Relaxed structures: amorphous Zn54Ga23In23 oxide

A learned potential made each cell by melting and quenching, and DFT then relaxed it at 0 K.

A cell of the glass, with its volume free (Ga10In10O54Zn24), relaxed in r2SCAN+rVV10:
98
Lattice="10.599 0 0 0 10.599 0 0 0 10.599" pbc="T T T"
O 0.63 6.333 0.087
Ga 8.034 10.172 0.249
Zn 0.241 1.538 0.392
O 3.904 2.858 0.351
O 5.954 5.209 0.624
In 2.337 7.429 0.682
O 8.686 5.382 0.792
Zn 5.455 7.218 1.028
Zn 9.866 7.492 1.126
O 7.402 2.681 1.168
In 0.059 4.516 1.176
O 4.561 0.558 1.384
O 3.944 8.466 1.491
O 0.853 8.802 1.598
Ga 7.273 4.442 1.68
In 2.64 10.29 1.726
O 10.252 2.339 2.011
O 7.763 10.335 2.095
Zn 3.795 2.568 2.277
O 2.103 3.87 2.32
Zn 8.458 1.682 2.42
Zn 5.815 0.265 2.741
O 6.047 7.417 2.821
O 2.273 6.815 2.907
O 2.228 1.394 3.037
O 9.396 7.429 3.171
Ga 0.904 2.813 3.333
O 10.545 4.702 3.281
O 4.504 4.673 3.405
Zn 3.987 8.005 3.399
O 7.505 4.882 3.461
Ga 2.718 5.16 3.49
In 7.627 8.62 3.473
O 5.351 2.006 3.564
In 0.843 8.301 3.65
O 2.684 9.458 3.77
Ga 9.126 5.627 3.933
O 8.42 1.75 4.3
In 5.872 5.882 4.428
O 6.356 10.034 4.463
Zn 4.481 3.2 4.809
Zn 6.669 1.497 4.935
O 0.102 10.198 4.931
In 2.144 0.47 4.984
O 0.652 2.281 5.136
O 4.365 7.377 5.228
O 7.165 7.372 5.242
O 2.426 4.717 5.28
Ga 9.743 1.195 5.38
O 0.988 7.638 5.644
O 9.423 5.647 5.748
Zn 5.723 8.655 5.798
O 3.36 1.989 5.864
Zn 0.861 5.703 5.899
O 5.509 4.391 6.036
Zn 2.84 7.977 6.385
Zn 8.413 7.132 6.633
Zn 0.01 9.092 6.559
O 6.269 1.82 6.792
Zn 1.774 2.901 6.831
Zn 3.778 4.993 6.822
O 2.844 9.904 6.765
In 4.483 0.746 7.102
O 9.032 1.143 7.063
O 8.74 8.962 7.187
O 0.674 4.463 7.432
O 5.788 9.675 7.399
Zn 7.535 10.543 7.369
Zn 9.412 4.619 7.542
Ga 6.27 3.574 7.626
O 2.839 6.485 7.645
O 1.468 1.355 8.086
Zn 10.282 0.729 8.438
O 3.25 3.749 8.388
O 7.976 3.85 8.425
O 8.932 6.457 8.409
O 5.585 5.233 8.525
O 0.481 9.422 8.454
Ga 2.225 10.152 8.816
Zn 4.264 6.934 8.904
Zn 9.592 8.252 8.924
O 3.957 0.608 9.079
In 1.709 5.14 9.116
O 5.877 2.766 9.357
Zn 5.162 9.363 9.355
O 3.174 8.643 9.497
Zn 2.444 2.289 9.633
In 7.346 5.942 9.635
Zn 7.843 2.473 9.847
O 5.93 7.61 9.79
O 6.525 0.111 9.949
Ga 4.654 4.304 9.993
O 9.151 0.948 10.095
O 0.777 3.417 10.172
Ga 5.102 1.389 10.394
O 3.386 5.769 10.353
O 1.771 0.478 10.585
O 8.67 8.478 10.597

A cell of the glass, with its volume free (Ga10In10O53Zn23), relaxed in r2SCAN+rVV10:
96
Lattice="10.8106 0 0 0 10.8106 0 0 0 10.8106" pbc="T T T"
O 10.173 6.327 0.137
O 5.789 0.059 0.255
Zn 4.832 3.097 0.413
Zn 9.944 9.546 0.441
O 4.204 5.185 0.601
O 2.519 10.78 0.648
In 1.681 1.891 0.674
O 1.073 4.06 0.693
Zn 8.564 7.248 0.799
O 6.982 6.294 1.029
O 4.181 8.375 1.109
Zn 6.986 4.438 1.673
Zn 0.434 5.652 1.657
Ga 6.079 0.729 1.953
O 9.609 8.609 2.01
O 5.535 2.513 2.087
In 3.723 6.592 2.08
O 7.862 0.353 2.196
O 0.007 1.568 2.151
O 1.644 7.019 2.259
In 3.286 9.746 2.336
O 2.728 2.494 2.564
Zn 9.059 1.711 2.936
O 10.52 4.565 3.089
O 5.016 10.59 3.122
Zn 1.008 3.168 3.16
Ga 4.248 3.298 3.312
In 0.444 8.348 3.304
Zn 8.342 9.603 3.278
O 6.858 4.525 3.51
O 3.762 5.061 3.535
O 1.739 9.89 3.627
Zn 0.53 0.53 3.759
O 4.007 7.914 3.816
O 7.323 8.105 4.031
Zn 6.877 6.199 4.299
Zn 5.559 8.847 4.466
O 9.823 10.239 4.479
O 8.509 2.319 4.605
Zn 4.954 0.766 4.789
O 0.813 2.108 4.89
O 4.957 2.638 4.899
In 10.321 5.334 4.926
O 10.418 7.447 4.906
Zn 6.902 3.261 5.023
In 3.453 6.383 5.197
Zn 8.555 7.845 5.579
O 6.022 10.248 5.703
O 1.555 5.688 5.753
O 8.408 5.906 5.779
O 5.472 6.263 5.752
Zn 2.335 1.792 5.924
Zn 9.887 2.41 5.904
O 3.395 0.215 6.074
Ga 9.947 10.173 6.356
Zn 0.742 7.432 6.6
O 10.296 4.148 6.682
O 2.911 7.772 6.783
O 0.781 9.43 6.801
Ga 2.584 9.591 6.946
O 7.201 3.867 6.973
O 8.631 9.08 6.986
O 9.943 0.993 7.218
O 2.685 3.073 7.225
Ga 6.101 5.383 7.192
Zn 1.339 4.431 7.289
In 5.22 0.017 7.479
Ga 8.927 5.267 7.588
O 10.202 6.712 7.923
O 5.496 1.882 8.306
Ga 4.05 3.045 8.399
O 4.828 4.753 8.418
O 7.315 6.295 8.362
Zn 7.787 8.213 8.46
Zn 3.096 6.939 8.593
O 3.419 10.101 8.6
O 6.338 9.66 8.772
In 7.318 2.876 8.881
O 1.709 5.443 8.945
Ga 10.111 0.993 9.047
O 9.004 4.107 9.086
O 4.812 7.36 9.248
Ga 0.373 6.78 9.481
O 8.309 1.146 9.624
O 1.734 7.978 9.64
O 0.46 2.175 9.758
O 10.74 10.246 9.78
Zn 1.806 9.855 9.923
O 3.337 2.786 10.128
In 5.877 5.84 10.125
In 4.663 9.21 10.133
Ga 7.341 10.484 10.13
Zn 10.49 3.915 10.173
O 8.252 8.869 10.377
Zn 2.606 4.656 10.467
O 6.57 3.785 10.64

A cell of the glass, with its volume free (Ga10In10O54Zn24), relaxed in r2SCAN+rVV10:
98
Lattice="10.6901 0 0 0 10.6901 0 0 0 10.6901" pbc="T T T"
Ga 7.593 2.802 0.063
O 9.269 3.56 0.071
O 10.197 0.257 0.185
Zn 10.572 2.212 0.488
O 7.472 8.819 0.532
O 9.6 6.621 0.562
O 1.679 8.359 0.71
O 4.776 8.968 0.743
Zn 8.437 10.521 0.843
In 5.337 4.962 0.948
Zn 5.348 1.801 1.16
Zn 2.461 2.589 1.212
Zn 0.9 6.544 1.229
O 2.907 0.533 1.338
Ga 9.138 4.952 1.262
In 1.072 10.219 1.28
O 3.723 6.027 1.61
Zn 8.127 7.369 1.618
Zn 3.404 7.889 1.668
O 7.008 2.598 1.809
O 4.143 3.188 1.814
O 7.408 5.452 1.783
Zn 6.325 9.362 2.165
O 0.739 2.308 2.36
O 10.545 4.916 2.427
O 5.627 0.405 2.572
O 8.309 10.382 2.763
Ga 3.847 0.153 2.899
O 1.62 6.967 3.115
O 9.139 7.538 3.311
O 3.582 9.093 3.28
O 6.362 7.87 3.378
O 0.818 10.062 3.405
Zn 3.19 5.72 3.485
In 7.407 1.426 3.578
Zn 7.225 4.452 3.551
Ga 10.435 3.497 3.692
O 5.359 4.823 3.746
O 8.629 3.135 3.834
Zn 1.37 1.173 3.929
Zn 4.354 3.101 3.856
Zn 10.675 6.435 4.007
O 3.291 1.304 4.234
In 9.634 9.484 4.194
Ga 7.677 7.221 4.471
Zn 4.984 8.464 4.603
In 2.109 8.482 4.736
O 5.854 2.106 4.872
O 3.099 4.296 4.956
O 3.72 7.034 5.004
O 0.393 2.287 5.105
O 10.664 4.875 5.137
O 7.576 5.59 5.22
O 8.715 0.491 5.371
O 0.18 8.12 5.443
In 4.937 5.432 5.726
O 8.243 8.489 5.724
O 5.781 9.873 5.733
Zn 1.573 3.877 6
In 4.343 0.77 6.103
O 3.164 9.636 6.199
Zn 9.106 4.824 6.325
Ga 7.488 10.078 6.348
Ga 9.823 1.75 6.389
Zn 6.864 2.816 6.386
O 8.663 3.045 6.907
Zn 9.632 7.793 6.944
O 5.81 4.247 7.248
O 5.363 6.869 7.254
Zn 4.437 8.6 7.262
O 5.976 1.441 7.513
O 0.054 0.826 7.68
O 3.289 1.739 7.663
O 1.052 3.419 7.737
O 8.758 6.129 7.816
Zn 6.829 5.804 8.147
O 8.031 10.215 8.066
Ga 1.576 1.639 8.443
In 4.757 2.967 8.666
O 10.246 8.424 8.67
Ga 6.583 0.423 8.926
Zn 4.21 6.26 8.893
O 3.447 8.02 8.912
O 5.545 9.531 8.868
Zn 9.806 10.359 8.901
Zn 1.687 4.422 9.253
In 1.496 8.249 9.272
O 3.635 4.559 9.413
Zn 9.825 6.443 9.365
O 1.853 10.474 9.427
O 1.047 6.134 9.828
O 5.022 1.245 10.047
O 5.996 6.483 9.951
O 6.238 3.801 10.075
In 3.777 10.268 10.051
O 7.761 1.067 10.197
O 1.535 2.564 10.193
Ga 6.001 8.281 10.182

A cell of the glass, with its volume free (Ga10In10O53Zn23), relaxed in r2SCAN+rVV10:
96
Lattice="10.6408 0 0 0 10.6408 0 0 0 10.6408" pbc="T T T"
Zn 10.264 6.067 0.219
In 3.851 9.748 0.223
O 4.199 5.819 0.338
Zn 6.58 1.977 0.39
In 7.129 9.947 0.612
O 1.388 5.379 0.663
O 7.001 6.021 0.865
Ga 9.586 1.804 1.012
O 9.744 3.673 1.053
Zn 5.51 4.475 1.116
O 5.402 8.623 1.173
Zn 1.85 1.127 1.263
Ga 0.994 8.425 1.447
O 10.132 7.432 1.534
Ga 0.709 4.133 1.889
Zn 3.695 6.687 1.936
O 3.575 0.187 2.065
O 6.48 0.99 2.074
O 1.064 10.108 2.217
O 1.786 2.706 2.356
O 8.055 9.482 2.36
O 9.504 1.15 2.744
O 5.176 3.457 2.709
Zn 7.093 5.969 2.712
O 2.33 7.796 2.695
Zn 4.666 1.631 2.777
Zn 6.338 8.622 3.026
Zn 9.181 8.079 3.111
O 5.086 6.315 3.168
Ga 2.814 9.636 3.295
Ga 7.79 0.763 3.405
O 0.727 4.931 3.576
O 4.54 8.897 3.942
Zn 0.065 10.572 3.866
O 7.594 7.405 4.01
O 7.738 4.832 4.06
Zn 1.731 3.225 4.279
Zn 6.303 3.524 4.284
In 1.28 6.706 4.416
O 10.608 8.298 4.414
O 6.934 10.128 4.583
O 4.407 1.185 4.736
O 7.729 2.141 4.722
O 1.925 10.393 4.718
Zn 9.161 3.731 4.79
Ga 4.689 7.059 4.778
O 0.068 2.651 5.131
Ga 5.198 10.233 5.096
Ga 7.712 6.254 5.556
O 3.042 7.11 5.562
O 2.903 3.795 5.668
O 9.831 10.475 5.696
O 5.859 6.367 6.024
Zn 8.036 9.643 6.069
Zn 4.257 2.561 6.176
Ga 10.358 1.457 6.437
O 5.976 3.434 6.387
O 8.667 4.884 6.424
In 2.703 0.176 6.532
O 0.633 6.434 6.511
O 8.48 7.817 6.624
In 10.593 8.504 6.599
O 4.649 9.219 6.573
Zn 7.472 2.209 6.714
Zn 2.109 5.083 6.806
O 7.287 0.299 7.37
Ga 3.405 7.908 7.426
O 4.283 1.059 7.518
O 1.91 9.058 7.488
O 1.163 1.152 7.608
In 5.31 4.977 7.639
Zn 10.07 5.255 7.621
O 9.25 2.127 7.791
O 3.413 6.127 8
In 5.657 10.058 8.281
O 1.02 4.335 8.444
Zn 8.213 7.513 8.535
O 9.935 9.457 8.504
Zn 8.752 0.38 8.734
O 6.626 6.106 8.726
O 3.988 3.698 8.833
Zn 0.377 2.61 8.916
O 4.344 8.527 9.081
Zn 4.049 1.886 9.285
O 9.275 6.004 9.289
In 1.084 10.221 9.262
O 7.127 8.824 9.478
In 2.668 5.04 9.711
Zn 7.782 4.937 9.99
O 5.465 0.495 10.122
O 2.733 0.707 10.081
In 5.705 7.205 10.23
O 6.461 3.613 10.252
O 0.302 1.371 10.438
O 1.916 8.709 10.54
O 8.282 0.971 10.556

A cell of the glass, with its volume free (Ga10In10O54Zn24), relaxed in r2SCAN+rVV10:
98
Lattice="10.7898 0 0 0 10.7898 0 0 0 10.7898" pbc="T T T"
Ga 3.391 3.879 0.122
O 4.514 0.124 0.189
O 7.456 3.616 0.153
O 10.575 5.295 0.222
Zn 10.262 10.067 0.364
Ga 2.528 0.484 0.717
O 8.691 0.816 0.741
Zn 5.251 9.195 0.819
Zn 5.106 1.804 0.975
Zn 10.342 2.278 1.016
O 3.87 7.798 1.033
O 0.662 0.713 1.072
In 8.615 5.067 1.108
O 3.03 2.238 1.214
Zn 2.01 8.125 1.373
O 2.915 4.827 1.711
Zn 4.514 6.07 1.715
Zn 0.947 5.168 1.783
O 6.71 9.483 2.044
O 2.408 9.99 2.145
Ga 8.116 10.658 2.224
O 0.229 3.419 2.383
O 9.726 9.623 2.352
O 8.708 6.651 2.455
O 1.017 6.942 2.583
O 5.241 2.59 2.703
Zn 0.588 10.72 2.824
O 8.316 3.922 3.026
O 5.883 6.409 3.02
Zn 7.191 7.908 2.976
In 3.272 3.236 3.12
Zn 10.083 7.828 3.089
O 8.028 1.065 3.592
Zn 3.464 9.69 3.691
In 6.819 2.81 3.985
O 3.473 7.887 4.141
In 10.379 3.164 4.323
In 8.206 5.593 4.286
O 3.954 4.844 4.384
Ga 4.696 6.54 4.412
Zn 1.726 7.108 4.37
O 0.564 0.397 4.628
O 1.88 2.963 4.718
O 3.681 0.37 4.841
O 7.911 7.528 4.799
O 10.136 5.157 5.009
O 0.072 8.044 4.972
O 6.524 9.845 5.368
In 8.072 0.555 5.617
O 7.031 4.36 5.615
O 6.178 1.653 5.747
Zn 2.539 4.524 5.672
Ga 0.217 9.705 5.712
O 9.16 2.38 5.805
Ga 5.12 0.056 5.931
In 2.092 1.17 5.986
O 1.816 6.242 6.134
O 5.145 6.916 6.191
Zn 6.768 8.127 6.166
O 9.363 10.014 6.424
In 10.542 6.455 6.623
Zn 5.687 5.096 6.774
O 1.558 10.067 6.925
Zn 8.551 3.789 7.019
Zn 3.398 6.789 7.169
O 3.783 4.643 7.293
Zn 5.661 2.405 7.429
O 3.84 1.868 7.505
O 1.243 2.415 7.469
O 4.778 10.198 7.629
O 9.802 4.972 7.904
O 7.647 8.249 7.931
Ga 2.793 3.285 8.114
O 10.42 7.904 8.185
Ga 9.086 9.491 8.162
O 7.149 3.042 8.345
O 6.36 5.586 8.54
O 7.726 0.107 8.578
O 2.844 7.618 8.74
Zn 6.254 9.67 8.673
In 1.398 9.105 8.832
Zn 0.57 1.272 8.911
Zn 3.993 0.505 9.008
O 10.344 10.389 9.201
Zn 0.062 4.262 9.346
Ga 7.132 7.068 9.279
O 2.182 0.235 9.649
O 2.058 3.958 9.642
In 8.152 1.801 9.765
Ga 6.133 4.197 9.777
O 10.139 2.503 9.851
O 5.808 8.241 9.919
O 4.808 2.824 10.01
Zn 4.149 7.094 9.975
Zn 10.24 7.055 10.106
O 8.37 6.727 10.511
O 4.761 5.306 10.677
O 0.665 8.448 10.787
